Relaxed structures: Fm-3m RbCl(100) on P-3m1 AgScSe2(0001)

6 cells of RbCl(100) on 10 of AgScSe2(0001), with [03-1] along [4-510]; the film is strained by +2.7% and −1.2% in the plane and +0.1% along its normal. The learned potential PET-MAD placed the film on the substrate, for up to three pairs of terminations. DFT then relaxed up to 6 Å on each side of the interface, with the rest of the substrate held and the rest of the film rigid, and the same atoms of each slab alone.

The interface (40 Ag, 36 Cl, 36 Rb, 40 Sc and 80 Se atoms), relaxed in r2SCAN+rVV10:
232
Lattice="-1.9425 -10.0937 0 11.6552 -6.7291 0 0 0 57.6" pbc="T T F"
Ag 7.748 -13.46 6.74
Ag 5.806 -10.095 6.74
Ag 3.863 -6.73 6.74
Ag 11.634 -6.73 6.74
Ag 1.921 -3.366 6.74
Se 9.75 -14.552 8.068
Se 0.037 -11.188 8.068
Se 3.852 -11.228 8.071
Se 7.807 -11.188 8.068
Se 1.909 -7.864 8.071
Se 9.679 -7.864 8.071
Se 5.865 -7.823 8.068
Se -0.033 -4.499 8.071
Se 3.922 -4.459 8.068
Se 7.737 -4.499 8.071
Sc 3.926 -13.427 9.572
Sc 1.984 -10.062 9.572
Sc 9.754 -10.062 9.572
Sc 0.041 -6.697 9.572
Sc 7.811 -6.697 9.572
Sc 7.733 -13.475 9.664
Sc 5.79 -10.111 9.664
Sc 3.848 -6.746 9.664
Sc 11.618 -6.746 9.664
Sc 1.905 -3.381 9.664
Se 1.949 -12.33 11.103
Se 9.719 -12.33 11.103
Se 0.007 -8.966 11.103
Se 7.777 -8.966 11.103
Se 5.834 -5.601 11.103
Se 7.77 -15.699 11.174
Se 5.828 -12.335 11.174
Se 3.885 -8.97 11.174
Se 1.942 -5.605 11.174
Se 0 -2.241 11.174
Ag 7.77 -13.458 12.902
Ag 1.942 -10.094 12.902
Ag 5.828 -10.094 12.902
Ag 9.713 -10.094 12.902
Ag 0 -6.729 12.902
Ag 3.885 -6.729 12.902
Ag 7.77 -6.729 12.902
Ag 1.942 -3.365 12.902
Ag 5.828 -3.365 12.902
Ag 0 0 12.902
Se 9.713 -14.58 14.66
Se 3.885 -11.215 14.66
Se 7.77 -11.215 14.66
Se 1.942 -7.851 14.66
Se 5.828 -7.851 14.66
Se 9.713 -7.851 14.66
Se 0 -4.486 14.66
Se 3.885 -4.486 14.66
Se 7.77 -4.486 14.66
Se 1.942 -1.121 14.66
Sc 7.77 -13.458 16.198
Sc 1.942 -10.094 16.198
Sc 5.828 -10.094 16.198
Sc 9.713 -10.094 16.198
Sc 0 -6.729 16.198
Sc 3.885 -6.729 16.198
Sc 7.77 -6.729 16.198
Sc 1.942 -3.365 16.198
Sc 5.828 -3.365 16.198
Sc 0 0 16.198
Se 5.828 -12.337 17.736
Se 9.713 -12.337 17.736
Se 0 -8.972 17.736
Se 3.885 -8.972 17.736
Se 7.77 -8.972 17.736
Se 1.942 -5.608 17.736
Se 5.828 -5.608 17.736
Se 9.713 -5.608 17.736
Se 0 -2.243 17.736
Se 3.885 -2.243 17.736
Ag 7.77 -13.458 19.493
Ag 1.942 -10.094 19.493
Ag 5.828 -10.094 19.493
Ag 9.713 -10.094 19.493
Ag 0 -6.729 19.493
Ag 3.885 -6.729 19.493
Ag 7.77 -6.729 19.493
Ag 1.942 -3.365 19.493
Ag 5.828 -3.365 19.493
Ag 0 0 19.493
Se 9.713 -14.58 21.251
Se 3.885 -11.215 21.251
Se 7.77 -11.215 21.251
Se 1.942 -7.851 21.251
Se 5.828 -7.851 21.251
Se 9.713 -7.851 21.251
Se 0 -4.486 21.251
Se 3.885 -4.486 21.251
Se 7.77 -4.486 21.251
Se 1.942 -1.121 21.251
Sc 7.77 -13.458 22.789
Sc 1.942 -10.094 22.789
Sc 5.828 -10.094 22.789
Sc 9.713 -10.094 22.789
Sc 0 -6.729 22.789
Sc 3.885 -6.729 22.789
Sc 7.77 -6.729 22.789
Sc 1.942 -3.365 22.789
Sc 5.828 -3.365 22.789
Sc 0 0 22.789
Se 5.828 -12.337 24.327
Se 9.713 -12.337 24.327
Se 0 -8.972 24.327
Se 3.885 -8.972 24.327
Se 7.77 -8.972 24.327
Se 1.942 -5.608 24.327
Se 5.828 -5.608 24.327
Se 9.713 -5.608 24.327
Se 0 -2.243 24.327
Se 3.885 -2.243 24.327
Ag 7.77 -13.458 26.084
Ag 1.942 -10.094 26.084
Ag 5.828 -10.094 26.084
Ag 9.713 -10.094 26.084
Ag 0 -6.729 26.084
Ag 3.885 -6.729 26.084
Ag 7.77 -6.729 26.084
Ag 1.942 -3.365 26.084
Ag 5.828 -3.365 26.084
Ag 0 0 26.084
Se -0.019 -11.188 27.833
Se 3.886 -11.2 27.816
Se 1.945 -7.842 27.809
Se 0.011 -4.484 27.781
Se 3.914 -4.491 27.825
Se 7.784 -4.506 27.84
Se 9.705 -14.584 27.853
Se 7.766 -11.216 27.86
Se 5.85 -7.872 27.897
Se 9.727 -7.844 27.865
Sc 3.937 -13.421 29.316
Sc 1.898 -10.075 29.305
Sc -0.003 -6.694 29.329
Sc 1.954 -3.384 29.322
Sc 7.759 -13.439 29.404
Sc 5.811 -10.135 29.409
Sc 9.789 -10.108 29.375
Sc 3.885 -6.743 29.373
Sc 7.829 -6.746 29.44
Sc 11.617 -6.721 29.447
Se 3.837 -2.242 30.848
Se 9.674 -12.298 30.876
Se 7.836 -9.085 30.916
Se 3.822 -9.002 30.907
Se -0.069 -8.903 30.937
Se 5.854 -5.65 30.89
Se 2.056 -5.563 30.869
Se 0.111 -2.306 30.88
Se 7.756 -15.594 30.96
Se 5.8 -12.324 30.952
Ag 9.827 -7.801 32.111
Ag 5.852 -7.935 32.174
Ag 1.865 -10.126 32.306
Ag 0.059 -6.469 32.265
Ag 5.73 -3.432 32.294
Rb 8.874 -10.64 34.029
Rb 1.755 -2.681 34.034
Rb 3.099 -6.941 34.27
Rb 7.692 -5.781 34.349
Rb 9.913 -15.074 34.357
Rb 4.576 -11.307 34.578
Cl 6.016 -8.491 34.629
Cl 10.38 -7.819 34.592
Cl 0.115 -5.586 34.611
Cl 4.818 -4.052 34.566
Cl 7.243 -13.192 34.694
Cl 1.463 -9.871 34.719
Cl 1.771 -2.595 37.635
Cl 8.889 -10.429 37.705
Cl -1.481 -8.221 37.716
Cl 3.081 -7.039 37.672
Cl 7.612 -5.91 37.727
Rb 7.295 -13.214 37.82
Cl 4.366 -11.488 37.798
Rb 1.428 -9.857 37.837
Rb 6.027 -8.701 37.812
Rb 10.505 -7.665 37.782
Rb 0.127 -5.388 37.781
Rb 4.697 -4.222 37.774
Cl 7.282 -13.215 41.032
Rb 4.368 -11.533 41.032
Rb 8.9 -10.411 41.032
Cl 1.454 -9.85 41.032
Cl 5.987 -8.729 41.032
Rb -1.46 -8.168 41.032
Cl 10.519 -7.607 41.032
Rb 3.073 -7.047 41.032
Rb 7.605 -5.925 41.032
Cl 0.159 -5.364 41.032
Cl 4.692 -4.243 41.032
Rb 1.778 -2.561 41.032
Rb 7.282 -13.215 44.313
Cl 4.368 -11.533 44.313
Cl 8.9 -10.411 44.313
Rb 1.454 -9.85 44.313
Rb 5.987 -8.729 44.313
Cl -1.46 -8.168 44.313
Rb 10.519 -7.607 44.313
Cl 3.073 -7.047 44.313
Cl 7.605 -5.925 44.313
Rb 0.159 -5.364 44.313
Rb 4.692 -4.243 44.313
Cl 1.778 -2.561 44.313
Cl 7.284 -13.21 47.606
Rb 4.377 -11.529 47.594
Rb 8.91 -10.408 47.594
Cl 1.457 -9.845 47.606
Cl 5.989 -8.723 47.606
Rb -1.451 -8.165 47.594
Cl 10.522 -7.602 47.606
Rb 3.082 -7.043 47.594
Rb 7.615 -5.922 47.594
Cl 0.161 -5.359 47.606
Cl 4.694 -4.237 47.606
Rb 1.787 -2.557 47.594
Rb 7.28 -13.217 50.849
Rb 1.453 -9.852 50.849
Rb 5.985 -8.731 50.849
Rb 10.518 -7.609 50.849
Rb 0.158 -5.366 50.849
Rb 4.69 -4.245 50.849
Cl 4.364 -11.534 50.853
Cl 8.897 -10.412 50.853
Cl -1.463 -8.169 50.853
Cl 3.07 -7.047 50.853
Cl 7.602 -5.926 50.853
Cl 1.774 -2.561 50.853

The strained slab of Fm-3m RbCl(100) alone (36 Cl and 36 Rb atoms), relaxed in r2SCAN+rVV10:
72
Lattice="-1.9425 -10.0937 0 11.6552 -6.7291 0 0 0 30.24" pbc="T T F"
Cl 7.287 -13.207 6.948
Rb 8.909 -10.398 6.947
Cl 1.456 -9.84 6.949
Cl 5.994 -8.716 6.933
Rb -1.451 -8.16 6.944
Cl 10.523 -7.597 6.948
Rb 3.075 -7.034 6.944
Rb 7.61 -5.918 6.946
Cl 0.163 -5.356 6.942
Cl 4.693 -4.232 6.943
Rb 4.374 -11.521 6.961
Rb 1.781 -2.553 6.952
Rb 7.286 -13.222 10.199
Cl 4.37 -11.531 10.193
Cl 8.901 -10.412 10.191
Rb 1.457 -9.844 10.208
Rb 5.991 -8.735 10.188
Cl -1.456 -8.168 10.193
Rb 10.527 -7.609 10.2
Cl 3.078 -7.046 10.191
Cl 7.607 -5.93 10.19
Rb 0.161 -5.364 10.196
Rb 4.703 -4.25 10.2
Cl 1.781 -2.558 10.194
Cl 7.283 -13.212 13.485
Rb 4.369 -11.529 13.485
Rb 8.902 -10.408 13.485
Cl 1.455 -9.847 13.485
Cl 5.988 -8.726 13.485
Rb -1.458 -8.165 13.485
Cl 10.521 -7.604 13.485
Rb 3.074 -7.043 13.485
Rb 7.607 -5.922 13.485
Cl 0.16 -5.361 13.485
Cl 4.693 -4.239 13.485
Rb 1.779 -2.557 13.485
Rb 7.283 -13.212 16.766
Cl 4.369 -11.529 16.766
Cl 8.902 -10.408 16.766
Rb 1.455 -9.847 16.766
Rb 5.988 -8.726 16.766
Cl -1.458 -8.165 16.766
Rb 10.521 -7.604 16.766
Cl 3.074 -7.043 16.766
Cl 7.607 -5.922 16.766
Rb 0.16 -5.361 16.766
Rb 4.693 -4.239 16.766
Cl 1.779 -2.557 16.766
Rb 4.378 -11.526 20.048
Rb 8.911 -10.404 20.048
Rb -1.449 -8.161 20.048
Rb 3.083 -7.04 20.048
Rb 7.616 -5.918 20.048
Rb 1.788 -2.554 20.048
Cl 7.285 -13.206 20.059
Cl 1.458 -9.842 20.059
Cl 5.99 -8.72 20.059
Cl 10.523 -7.599 20.059
Cl 0.163 -5.356 20.059
Cl 4.695 -4.234 20.059
Rb 7.282 -13.214 23.302
Cl 4.366 -11.53 23.307
Cl 8.898 -10.409 23.307
Rb 1.454 -9.849 23.302
Rb 5.987 -8.728 23.302
Cl -1.462 -8.165 23.307
Rb 10.519 -7.606 23.302
Cl 3.071 -7.044 23.307
Cl 7.603 -5.923 23.307
Rb 0.159 -5.363 23.302
Rb 4.692 -4.242 23.302
Cl 1.776 -2.558 23.307
